Relaxed structures from a DFT study of Ru(Me-amd)(CO) adsorbed on Ru(0001)

They can include metastable forms and reference structures, such as a clean host or a free molecule. Learned potentials proposed many of the starting structures, and made any amorphous part.

A slab (C5H9N2ORu65), relaxed in rev-vdW-DF2 with the first 32 atoms held:
82
Lattice="10.8425 0 0 -5.4212 9.3898 0 0 0 25" pbc="T T F"
Ru 0 1.565 6
Ru 2.711 1.565 6
Ru 5.421 1.565 6
Ru 8.132 1.565 6
Ru -1.355 3.912 6
Ru 1.355 3.912 6
Ru 4.066 3.912 6
Ru 6.777 3.912 6
Ru -2.711 6.26 6
Ru 0 6.26 6
Ru 2.711 6.26 6
Ru 5.421 6.26 6
Ru -4.066 8.607 6
Ru -1.355 8.607 6
Ru 1.355 8.607 6
Ru 4.066 8.607 6
Ru 1.355 0.783 8.138
Ru 4.066 0.783 8.138
Ru 6.777 0.783 8.138
Ru 9.487 0.783 8.138
Ru 0 3.13 8.138
Ru 2.711 3.13 8.138
Ru 5.421 3.13 8.138
Ru 8.132 3.13 8.138
Ru -1.355 5.477 8.138
Ru 1.355 5.477 8.138
Ru 4.066 5.477 8.138
Ru 6.777 5.477 8.138
Ru -2.711 7.825 8.138
Ru 0 7.825 8.138
Ru 2.711 7.825 8.138
Ru 5.421 7.825 8.138
Ru -1.344 3.904 10.246
Ru -0.002 6.262 10.242
Ru 1.378 8.611 10.23
Ru 0.009 1.552 10.281
Ru 2.72 1.562 10.28
Ru 5.42 1.56 10.267
Ru 8.132 1.565 10.262
Ru 1.36 3.921 10.278
Ru 4.069 3.908 10.26
Ru 6.78 3.907 10.274
Ru 2.704 6.25 10.273
Ru -2.707 6.254 10.278
Ru 5.422 6.258 10.272
Ru -4.063 8.605 10.273
Ru -1.353 8.609 10.27
Ru 4.084 8.602 10.278
Ru 1.332 0.797 12.329
Ru 6.79 0.754 12.313
Ru 9.474 0.786 12.331
Ru 0.004 3.084 12.332
Ru 2.7 3.142 12.326
Ru 5.435 3.14 12.323
Ru 8.153 3.153 12.325
Ru 6.748 5.447 12.33
Ru 4.072 5.476 12.335
Ru 2.753 7.842 12.33
Ru 5.412 7.82 12.333
Ru 0.053 7.936 12.317
Ru 4.062 0.753 12.415
Ru -1.454 5.393 12.358
Ru -2.71 7.823 12.401
Ru 1.373 5.459 12.467
Ru -0.398 6.583 14.19
N 3.953 0.579 14.523
C 1.265 5.495 14.503
H 5.078 2.35 14.611
N -2.26 7.746 14.561
H -3.313 5.932 14.744
C -1.968 8.957 15.198
C 4.399 1.77 15.259
C -3.181 6.86 15.319
H -4.172 7.329 15.441
H 3.551 2.425 15.523
O 1.8 5.108 15.497
H 4.971 1.506 16.162
H -2.782 6.584 16.309
C -2.297 9.073 16.665
H -3.385 8.964 16.801
H 3.413 0.647 17.084
H -1.815 8.277 17.249

A slab (C5H9N2ORu65), relaxed in rev-vdW-DF2 with the first 32 atoms held:
82
Lattice="10.8425 0 0 -5.4212 9.3898 0 0 0 25" pbc="T T F"
Ru 0 1.565 6
Ru 2.711 1.565 6
Ru 5.421 1.565 6
Ru 8.132 1.565 6
Ru -1.355 3.912 6
Ru 1.355 3.912 6
Ru 4.066 3.912 6
Ru 6.777 3.912 6
Ru -2.711 6.26 6
Ru 0 6.26 6
Ru 2.711 6.26 6
Ru 5.421 6.26 6
Ru -4.066 8.607 6
Ru -1.355 8.607 6
Ru 1.355 8.607 6
Ru 4.066 8.607 6
Ru 1.355 0.783 8.138
Ru 4.066 0.783 8.138
Ru 6.777 0.783 8.138
Ru 9.487 0.783 8.138
Ru 0 3.13 8.138
Ru 2.711 3.13 8.138
Ru 5.421 3.13 8.138
Ru 8.132 3.13 8.138
Ru -1.355 5.477 8.138
Ru 1.355 5.477 8.138
Ru 4.066 5.477 8.138
Ru 6.777 5.477 8.138
Ru -2.711 7.825 8.138
Ru 0 7.825 8.138
Ru 2.711 7.825 8.138
Ru 5.421 7.825 8.138
Ru -0.021 1.575 10.241
Ru 2.715 1.568 10.248
Ru -2.708 6.239 10.243
Ru 5.414 1.552 10.284
Ru 8.135 1.557 10.278
Ru -1.341 3.911 10.258
Ru 1.362 3.914 10.272
Ru 4.082 3.913 10.264
Ru 6.78 3.9 10.282
Ru 0.007 6.257 10.268
Ru 2.723 6.263 10.271
Ru 5.428 6.265 10.272
Ru -4.044 8.61 10.264
Ru -1.36 8.596 10.259
Ru 1.369 8.609 10.266
Ru 4.082 8.605 10.282
Ru 6.766 0.766 12.323
Ru 1.347 0.971 12.325
Ru 0.028 3.138 12.322
Ru 5.426 3.135 12.332
Ru 2.722 3.173 12.334
Ru 8.138 3.153 12.32
Ru 6.784 5.444 12.315
Ru -1.365 5.489 12.331
Ru 1.36 5.48 12.326
Ru 4.068 5.48 12.328
Ru 0.033 7.811 12.334
Ru 2.71 7.796 12.326
Ru 9.495 0.763 12.403
Ru -2.58 7.708 12.365
Ru 5.394 7.81 12.412
Ru 4.079 0.784 12.526
Ru -3.383 9.076 14.149
C 3.884 0.574 14.519
N 9.565 0.577 14.516
H 8.783 2.521 14.617
N 5.587 8.106 14.574
H 6.591 6.266 14.765
C 8.815 1.612 15.242
C 4.704 8.998 15.203
C 5.849 6.854 15.325
H 7.775 1.296 15.43
H 4.931 6.247 15.41
O 4.392 0.749 15.582
H 9.305 1.89 16.188
H 6.261 7.045 16.329
C 4.393 8.764 16.658
H 3.958 7.76 16.779
H 9.093 0.093 17.05
H 5.301 8.803 17.277

A slab (C5H9N2ORu65), relaxed in rev-vdW-DF2 with the first 32 atoms held:
82
Lattice="10.8425 0 0 -5.4212 9.3898 0 0 0 25" pbc="T T F"
Ru 0 1.565 6
Ru 2.711 1.565 6
Ru 5.421 1.565 6
Ru 8.132 1.565 6
Ru -1.355 3.912 6
Ru 1.355 3.912 6
Ru 4.066 3.912 6
Ru 6.777 3.912 6
Ru -2.711 6.26 6
Ru 0 6.26 6
Ru 2.711 6.26 6
Ru 5.421 6.26 6
Ru -4.066 8.607 6
Ru -1.355 8.607 6
Ru 1.355 8.607 6
Ru 4.066 8.607 6
Ru 1.355 0.783 8.138
Ru 4.066 0.783 8.138
Ru 6.777 0.783 8.138
Ru 9.487 0.783 8.138
Ru 0 3.13 8.138
Ru 2.711 3.13 8.138
Ru 5.421 3.13 8.138
Ru 8.132 3.13 8.138
Ru -1.355 5.477 8.138
Ru 1.355 5.477 8.138
Ru 4.066 5.477 8.138
Ru 6.777 5.477 8.138
Ru -2.711 7.825 8.138
Ru 0 7.825 8.138
Ru 2.711 7.825 8.138
Ru 5.421 7.825 8.138
Ru -0.021 1.575 10.241
Ru 2.716 1.568 10.248
Ru -2.708 6.239 10.243
Ru 5.414 1.552 10.284
Ru 8.135 1.557 10.278
Ru -1.341 3.911 10.258
Ru 1.362 3.914 10.273
Ru 4.082 3.913 10.264
Ru 6.78 3.9 10.282
Ru 0.007 6.257 10.268
Ru 2.723 6.263 10.271
Ru 5.428 6.264 10.272
Ru -4.044 8.61 10.264
Ru -1.36 8.596 10.259
Ru 1.369 8.609 10.266
Ru 4.082 8.605 10.281
Ru 6.766 0.766 12.323
Ru 1.347 0.971 12.326
Ru 0.027 3.137 12.323
Ru 5.426 3.135 12.332
Ru 2.722 3.173 12.334
Ru 8.138 3.153 12.32
Ru 6.784 5.444 12.316
Ru -1.365 5.489 12.331
Ru 1.36 5.48 12.326
Ru 4.067 5.48 12.328
Ru 0.033 7.811 12.334
Ru 2.709 7.796 12.326
Ru 9.495 0.763 12.403
Ru -2.58 7.708 12.364
Ru 5.393 7.809 12.41
Ru 4.079 0.784 12.527
Ru -3.385 9.075 14.148
C 3.879 0.582 14.519
N 9.562 0.57 14.516
H 8.796 2.519 14.63
N 5.586 8.101 14.573
H 6.604 6.269 14.762
C 8.811 1.602 15.244
C 4.695 8.986 15.2
C 5.854 6.848 15.32
H 7.765 1.294 15.411
H 4.941 6.232 15.397
O 4.379 0.763 15.585
H 9.287 1.864 16.201
H 6.258 7.039 16.328
C 4.367 8.739 16.649
H 3.95 7.726 16.758
H 9.047 0.051 17.033
H 5.265 8.791 17.284

A slab (C5H9N2ORu65), relaxed in rev-vdW-DF2 with the first 32 atoms held:
82
Lattice="10.8425 0 0 -5.4212 9.3898 0 0 0 25" pbc="T T F"
Ru 0 1.565 6
Ru 2.711 1.565 6
Ru 5.421 1.565 6
Ru 8.132 1.565 6
Ru -1.355 3.912 6
Ru 1.355 3.912 6
Ru 4.066 3.912 6
Ru 6.777 3.912 6
Ru -2.711 6.26 6
Ru 0 6.26 6
Ru 2.711 6.26 6
Ru 5.421 6.26 6
Ru -4.066 8.607 6
Ru -1.355 8.607 6
Ru 1.355 8.607 6
Ru 4.066 8.607 6
Ru 1.355 0.783 8.138
Ru 4.066 0.783 8.138
Ru 6.777 0.783 8.138
Ru 9.487 0.783 8.138
Ru 0 3.13 8.138
Ru 2.711 3.13 8.138
Ru 5.421 3.13 8.138
Ru 8.132 3.13 8.138
Ru -1.355 5.477 8.138
Ru 1.355 5.477 8.138
Ru 4.066 5.477 8.138
Ru 6.777 5.477 8.138
Ru -2.711 7.825 8.138
Ru 0 7.825 8.138
Ru 2.711 7.825 8.138
Ru 5.421 7.825 8.138
Ru 4.068 3.892 10.243
Ru 1.335 8.618 10.241
Ru 4.071 8.611 10.248
Ru 0.016 1.566 10.264
Ru 2.714 1.552 10.282
Ru 5.436 1.563 10.258
Ru 8.139 1.566 10.272
Ru -1.343 3.915 10.271
Ru 1.362 3.917 10.272
Ru 6.784 3.91 10.268
Ru 5.416 6.249 10.259
Ru -2.697 6.262 10.266
Ru 0.017 6.258 10.281
Ru 2.732 6.263 10.264
Ru -4.073 8.595 10.284
Ru -1.352 8.6 10.278
Ru 1.36 0.787 12.332
Ru 4.072 0.805 12.32
Ru 6.804 0.79 12.323
Ru 9.499 0.826 12.334
Ru 0.002 3.132 12.328
Ru 2.718 3.096 12.315
Ru 5.412 3.142 12.331
Ru 8.137 3.132 12.326
Ru -1.356 5.448 12.326
Ru 6.809 5.463 12.334
Ru -2.721 7.808 12.323
Ru 2.702 8.014 12.325
Ru 4.196 5.361 12.365
Ru 1.328 5.461 12.411
Ru 0.008 7.805 12.403
Ru 5.434 7.826 12.526
Ru 3.392 6.729 14.148
N 0.074 7.613 14.516
C 5.238 7.614 14.519
H 4.733 0.173 14.632
N 1.521 5.756 14.575
H 2.546 3.928 14.77
C 0.627 6.638 15.2
C -0.681 8.644 15.242
C 1.792 4.504 15.324
H 0.881 3.885 15.4
H -1.728 8.338 15.4
O 5.747 7.787 15.582
H -0.211 8.9 16.204
H 2.192 4.699 16.333
C 0.293 6.389 16.648
H -0.111 5.372 16.757
H -0.46 7.083 17.025
H 1.186 6.455 17.288

A slab (C5H9N2ORu65), relaxed in rev-vdW-DF2 with the first 32 atoms held:
82
Lattice="10.8425 0 0 -5.4212 9.3898 0 0 0 25" pbc="T T F"
Ru 0 1.565 6
Ru 2.711 1.565 6
Ru 5.421 1.565 6
Ru 8.132 1.565 6
Ru -1.355 3.912 6
Ru 1.355 3.912 6
Ru 4.066 3.912 6
Ru 6.777 3.912 6
Ru -2.711 6.26 6
Ru 0 6.26 6
Ru 2.711 6.26 6
Ru 5.421 6.26 6
Ru -4.066 8.607 6
Ru -1.355 8.607 6
Ru 1.355 8.607 6
Ru 4.066 8.607 6
Ru 1.355 0.783 8.138
Ru 4.066 0.783 8.138
Ru 6.777 0.783 8.138
Ru 9.487 0.783 8.138
Ru 0 3.13 8.138
Ru 2.711 3.13 8.138
Ru 5.421 3.13 8.138
Ru 8.132 3.13 8.138
Ru -1.355 5.477 8.138
Ru 1.355 5.477 8.138
Ru 4.066 5.477 8.138
Ru 6.777 5.477 8.138
Ru -2.711 7.825 8.138
Ru 0 7.825 8.138
Ru 2.711 7.825 8.138
Ru 5.421 7.825 8.138
Ru 2.716 6.242 10.247
Ru 0.003 1.564 10.275
Ru 2.721 1.567 10.272
Ru 5.427 1.562 10.272
Ru 8.141 1.56 10.261
Ru -1.35 3.911 10.272
Ru 1.367 3.912 10.28
Ru 4.063 3.905 10.283
Ru 6.781 3.907 10.268
Ru -2.701 6.253 10.268
Ru 0.01 6.256 10.259
Ru 5.434 6.265 10.255
Ru -4.061 8.602 10.279
Ru -1.353 8.606 10.275
Ru 1.368 8.598 10.263
Ru 4.069 8.603 10.251
Ru 1.341 0.759 12.328
Ru 4.115 0.766 12.31
Ru 6.77 0.801 12.325
Ru 9.49 0.804 12.323
Ru -0.046 3.144 12.327
Ru 5.442 3.13 12.329
Ru 8.134 3.121 12.331
Ru -1.325 5.48 12.334
Ru 6.753 5.484 12.327
Ru -2.71 7.787 12.322
Ru -0.028 7.839 12.332
Ru 5.444 7.826 12.327
Ru 1.272 5.426 12.4
Ru 4.173 5.435 12.358
Ru 2.707 7.909 12.415
Ru 2.699 3.081 12.473
Ru 2.735 5.953 14.23
H 1.121 1.125 14.281
C 2.637 7.976 14.39
N 2.617 2.617 14.547
H 2.769 0.471 14.752
C 2.064 1.313 14.885
O 2.613 8.582 15.419
N 3.367 4.582 15.55
C 3.236 3.252 15.553
H 1.659 1.278 15.912
H 5.272 4.945 16.435
H 4.149 6.323 16.422
H 3.876 1.404 16.493
C 4.213 5.232 16.552
C 3.808 2.473 16.715
H 4.824 2.829 16.932
H 3.21 2.607 17.631
H 3.881 5.005 17.578
